Relaxed crystal structures

ScAsS (P4/nmm), relaxed in r2SCAN:
{"group": "P4/nmm", "origin": 2, "cell": {"a": 3.612, "c": 9.149}, "sites": [["Sc", "2c", 0.25, 0.25, 0.1486], ["As", "2c", 0.25, 0.25, 0.4554], ["S", "2c", 0.25, 0.25, 0.8587]]}

ScAsS (P-3m1), relaxed in r2SCAN:
{"group": "P-3m1", "cell": {"a": 3.673, "c": 11.64}, "sites": [["Sc", "2c", 0, 0, 0.2536], ["As", "2d", "1/3", "2/3", 0.0682], ["S", "2d", "1/3", "2/3", 0.643]]}

ScAsS (P3m1), relaxed in r2SCAN:
{"group": "P3m1", "cell": {"a": 3.737, "c": 16.648}, "sites": [["S", "1a", 0, 0, 0], ["Sc", "1b", "1/3", "2/3", 0.0742], ["As", "1c", "2/3", "1/3", 0.1829], ["Sc", "1a", 0, 0, 0.2731], ["S", "1b", "1/3", "2/3", 0.3713], ["Sc", "1c", "2/3", "1/3", 0.4731], ["S", "1a", 0, 0, 0.5464], ["As", "1b", "1/3", "2/3", 0.7394], ["As", "1c", "2/3", "1/3", 0.8186]]}

ScAsS (P3m1), relaxed in r2SCAN:
{"group": "P3m1", "cell": {"a": 3.719, "c": 26.275}, "sites": [["S", "1a", 0, 0, 0], ["Sc", "1b", "1/3", "2/3", 0.0481], ["As", "1c", "2/3", "1/3", 0.1165], ["Sc", "1a", 0, 0, 0.1746], ["S", "1b", "1/3", "2/3", 0.2358], ["Sc", "1c", "2/3", "1/3", 0.2956], ["S", "1a", 0, 0, 0.3494], ["Sc", "1b", "1/3", "2/3", 0.4028], ["S", "1c", "2/3", "1/3", 0.463], ["Sc", "1a", 0, 0, 0.5269], ["S", "1b", "1/3", "2/3", 0.5742], ["As", "1c", "2/3", "1/3", 0.6953], ["As", "1a", 0, 0, 0.7452], ["As", "1b", "1/3", "2/3", 0.8398], ["As", "1c", "2/3", "1/3", 0.8896]]}

ScAsS (C2/m), relaxed in r2SCAN:
{"group": "C2/m", "cell": {"a": 9.422, "b": 3.504, "c": 7.71, "beta": 110.99}, "sites": [["Sc", "4i", 0.8511, 0, 0.3335], ["S", "4i", 0.5887, 0, 0.3808], ["As", "4i", 0.1729, 0, 0.0375]]}

Sc4As4S3 (P-3m1), relaxed in r2SCAN:
{"group": "P-3m1", "cell": {"a": 3.765, "c": 19.744}, "sites": [["S", "1a", 0, 0, 0], ["Sc", "2d", "1/3", "2/3", 0.0822], ["As", "2d", "1/3", "2/3", 0.8421], ["Sc", "2c", 0, 0, 0.2492], ["S", "2d", "1/3", "2/3", 0.311], ["As", "2d", "1/3", "2/3", 0.533]]}

ScAsS (P3m1), relaxed in r2SCAN:
{"group": "P3m1", "cell": {"a": 3.707, "c": 26.715}, "sites": [["S", "1a", 0, 0, 0], ["Sc", "1b", "1/3", "2/3", 0.0471], ["S", "1c", "2/3", "1/3", 0.1097], ["Sc", "1a", 0, 0, 0.1692], ["As", "1b", "1/3", "2/3", 0.2277], ["Sc", "1c", "2/3", "1/3", 0.286], ["S", "1a", 0, 0, 0.3475], ["Sc", "1c", "2/3", "1/3", 0.4059], ["S", "1b", "1/3", "2/3", 0.4624], ["Sc", "1a", 0, 0, 0.5247], ["S", "1c", "2/3", "1/3", 0.5722], ["As", "1b", "1/3", "2/3", 0.6862], ["As", "1a", 0, 0, 0.7354], ["As", "1c", "2/3", "1/3", 0.829], ["As", "1b", "1/3", "2/3", 0.8782]]}

ScAsS (P3m1), relaxed in PBEsol:
{"group": "P3m1", "cell": {"a": 3.664, "c": 25.903}, "sites": [["S", "1a", 0, 0, 0], ["Sc", "1b", "1/3", "2/3", 0.048], ["S", "1c", "2/3", "1/3", 0.114], ["Sc", "1b", "1/3", "2/3", 0.1759], ["As", "1a", 0, 0, 0.2359], ["Sc", "1c", "2/3", "1/3", 0.2955], ["S", "1b", "1/3", "2/3", 0.3584], ["Sc", "1c", "2/3", "1/3", 0.419], ["S", "1a", 0, 0, 0.476], ["Sc", "1b", "1/3", "2/3", 0.538], ["S", "1c", "2/3", "1/3", 0.5883], ["As", "1b", "1/3", "2/3", 0.6941], ["As", "1a", 0, 0, 0.7457], ["As", "1c", "2/3", "1/3", 0.831], ["As", "1b", "1/3", "2/3", 0.8826]]}

ScAsS (P3m1), relaxed in r2SCAN:
{"group": "P3m1", "cell": {"a": 3.705, "c": 27.002}, "sites": [["S", "1a", 0, 0, 0], ["Sc", "1b", "1/3", "2/3", 0.0456], ["S", "1c", "2/3", "1/3", 0.11], ["Sc", "1b", "1/3", "2/3", 0.1704], ["As", "1a", 0, 0, 0.228], ["Sc", "1c", "2/3", "1/3", 0.2856], ["S", "1b", "1/3", "2/3", 0.3466], ["Sc", "1c", "2/3", "1/3", 0.4044], ["S", "1a", 0, 0, 0.4603], ["Sc", "1b", "1/3", "2/3", 0.5221], ["S", "1c", "2/3", "1/3", 0.569], ["As", "1b", "1/3", "2/3", 0.6861], ["As", "1a", 0, 0, 0.7348], ["As", "1c", "2/3", "1/3", 0.8276], ["As", "1b", "1/3", "2/3", 0.8764]]}
